Relaxed structures: Pd(111) on LiNbO3(11−20) (lithium niobate structure)

The metal film is strained to fit the substrate, and the learned potential PET-MAD placed it. DFT then relaxed the substrate's upper half and the film's two nearest planes, with the rest of the film rigid.

The substrate's slab alone (24 Li, 24 Nb and 72 O atoms), relaxed in r2SCAN+rVV10:
120
Lattice="0.5151 5.4546 0 -22.485 0 0 0 0 29.1196" pbc="T T F"
O -19.623 1.416 5.5
O -12.128 1.416 5.5
O -4.633 1.416 5.5
O -16.111 5.095 5.59
O -8.616 5.095 5.59
O -1.121 5.095 5.59
O -21.806 3.083 5.725
O -14.311 3.083 5.725
O -6.816 3.083 5.725
Li -18.492 0.106 6.216
Li -10.997 0.106 6.216
Li -3.502 0.106 6.216
Li -22.347 0.466 6.167
Li -14.852 0.466 6.167
Li -7.357 0.466 6.167
Nb -20.007 2.871 6.416
Nb -12.512 2.871 6.416
Nb -5.017 2.871 6.416
O -18.064 3.46 6.51
Nb -16.078 3.549 6.498
O -10.569 3.46 6.51
Nb -8.583 3.549 6.498
O -3.074 3.46 6.51
Nb -1.088 3.549 6.498
O -20.3 4.953 7.259
O -12.805 4.953 7.259
O -5.31 4.953 7.259
O -15.871 1.581 7.388
O -8.376 1.581 7.388
O -0.881 1.581 7.388
O -20.409 2.232 8.112
O -12.914 2.232 8.112
O -5.418 2.232 8.112
O -15.577 4.25 8.132
O -8.082 4.25 8.132
O -0.587 4.25 8.132
O -18.355 0.577 8.302
O -10.86 0.577 8.302
O -3.365 0.577 8.302
Nb -20.369 0.254 8.887
Nb -12.874 0.254 8.887
Nb -5.379 0.254 8.887
Nb -16.567 0.672 8.903
Nb -9.072 0.672 8.903
Nb -1.577 0.672 8.903
Li -22.136 2.773 9.07
Li -14.641 2.773 9.07
Li -7.146 2.773 9.07
Li -18.587 2.664 9.195
Li -11.092 2.664 9.195
Li -3.597 2.664 9.195
O -22.077 0.601 9.646
O -14.582 0.601 9.646
O -7.087 0.601 9.646
O -16.722 2.273 9.889
O -9.227 2.273 9.889
O -1.732 2.273 9.889
O -19.308 4.294 9.973
O -11.813 4.294 9.973
O -4.318 4.294 9.973
O -19.589 1.546 10.588
O -12.094 1.546 10.588
O -4.599 1.546 10.588
O -16.503 5.003 10.607
O -9.008 5.003 10.607
O -1.513 5.003 10.607
O -21.793 3.346 10.934
O -14.298 3.346 10.934
O -6.803 3.346 10.934
Li -18.341 5.379 11.334
Li -10.846 5.379 11.334
Li -3.351 5.379 11.334
Li -22.357 0.057 11.469
Li -14.862 0.057 11.469
Li -7.367 0.057 11.469
Nb -16.3 3.413 11.612
Nb -8.805 3.413 11.612
Nb -1.31 3.413 11.612
Nb -20.085 2.976 11.676
Nb -12.59 2.976 11.676
Nb -5.095 2.976 11.676
O -18.089 3.301 12.232
O -10.594 3.301 12.232
O -3.099 3.301 12.232
O -15.83 1.534 12.389
O -8.335 1.534 12.389
O -0.84 1.534 12.389
O -20.122 4.967 12.44
O -12.627 4.967 12.44
O -5.132 4.967 12.44
O -15.631 4.336 13.12
O -8.136 4.336 13.12
O -0.641 4.336 13.12
O -20.555 2.238 13.311
O -13.06 2.238 13.311
O -5.565 2.238 13.311
O -18.302 0.769 14.043
Nb -16.324 0.846 14.03
O -10.808 0.769 14.043
Nb -8.829 0.846 14.03
O -3.313 0.769 14.043
Nb -1.334 0.846 14.03
Nb -20.252 0.163 14.135
Nb -12.757 0.163 14.135
Nb -5.262 0.163 14.135
Li -18.196 2.86 14.345
Li -10.701 2.86 14.345
Li -3.206 2.86 14.345
Li -22.084 3.284 14.377
Li -14.589 3.284 14.377
Li -7.095 3.284 14.377
O -22.073 0.298 14.804
O -14.578 0.298 14.804
O -7.083 0.298 14.804
O -16.314 2.392 14.941
O -8.819 2.392 14.941
O -1.324 2.392 14.941
O -19.317 4.176 15.057
O -11.822 4.176 15.057
O -4.327 4.176 15.057

The strained film alone (72 Pd atoms), relaxed in r2SCAN+rVV10:
72
Lattice="0.5151 5.4546 0 -22.485 0 0 0 0 29.1196" pbc="T T F"
Pd -13.034 0.024 17.306
Pd -18.002 0.327 17.306
Pd -0.485 0.63 17.306
Pd -5.453 0.933 17.306
Pd -10.421 1.236 17.306
Pd -15.389 1.539 17.306
Pd -20.357 1.842 17.306
Pd -2.84 2.145 17.306
Pd -7.808 2.448 17.306
Pd -12.776 2.751 17.306
Pd -17.744 3.054 17.306
Pd -0.227 3.357 17.306
Pd -5.196 3.66 17.306
Pd -10.164 3.963 17.306
Pd -15.132 4.266 17.306
Pd -20.1 4.569 17.306
Pd -2.583 4.872 17.306
Pd -7.551 5.175 17.306
Pd -14.628 0.067 19.523
Pd -19.596 0.37 19.523
Pd -2.079 0.673 19.523
Pd -7.047 0.976 19.523
Pd -12.015 1.279 19.523
Pd -16.983 1.582 19.523
Pd -21.951 1.885 19.523
Pd -4.434 2.188 19.523
Pd -9.402 2.491 19.523
Pd -14.37 2.794 19.523
Pd -19.338 3.097 19.523
Pd -1.821 3.4 19.523
Pd -6.789 3.703 19.523
Pd -11.757 4.006 19.523
Pd -16.725 4.309 19.523
Pd -21.693 4.612 19.523
Pd -4.176 4.915 19.523
Pd -9.144 5.218 19.523
Pd -16.229 0.119 21.707
Pd -21.197 0.422 21.707
Pd -3.68 0.725 21.707
Pd -8.648 1.028 21.707
Pd -13.616 1.331 21.707
Pd -18.584 1.634 21.707
Pd -1.067 1.937 21.707
Pd -6.035 2.24 21.707
Pd -11.003 2.543 21.707
Pd -15.971 2.846 21.707
Pd -20.939 3.149 21.707
Pd -3.422 3.452 21.707
Pd -8.39 3.755 21.707
Pd -13.358 4.058 21.707
Pd -18.326 4.361 21.707
Pd -0.809 4.664 21.707
Pd -5.777 4.967 21.707
Pd -10.745 5.27 21.707
Pd -17.885 0.22 23.953
Pd -0.368 0.523 23.953
Pd -5.336 0.826 23.953
Pd -10.304 1.129 23.953
Pd -15.272 1.432 23.953
Pd -20.24 1.735 23.953
Pd -2.723 2.038 23.953
Pd -7.691 2.341 23.953
Pd -12.659 2.644 23.953
Pd -17.627 2.947 23.953
Pd -0.11 3.25 23.953
Pd -5.078 3.553 23.953
Pd -10.046 3.856 23.953
Pd -15.014 4.159 23.953
Pd -19.982 4.462 23.953
Pd -2.465 4.765 23.953
Pd -7.434 5.068 23.953
Pd -12.402 5.371 23.953
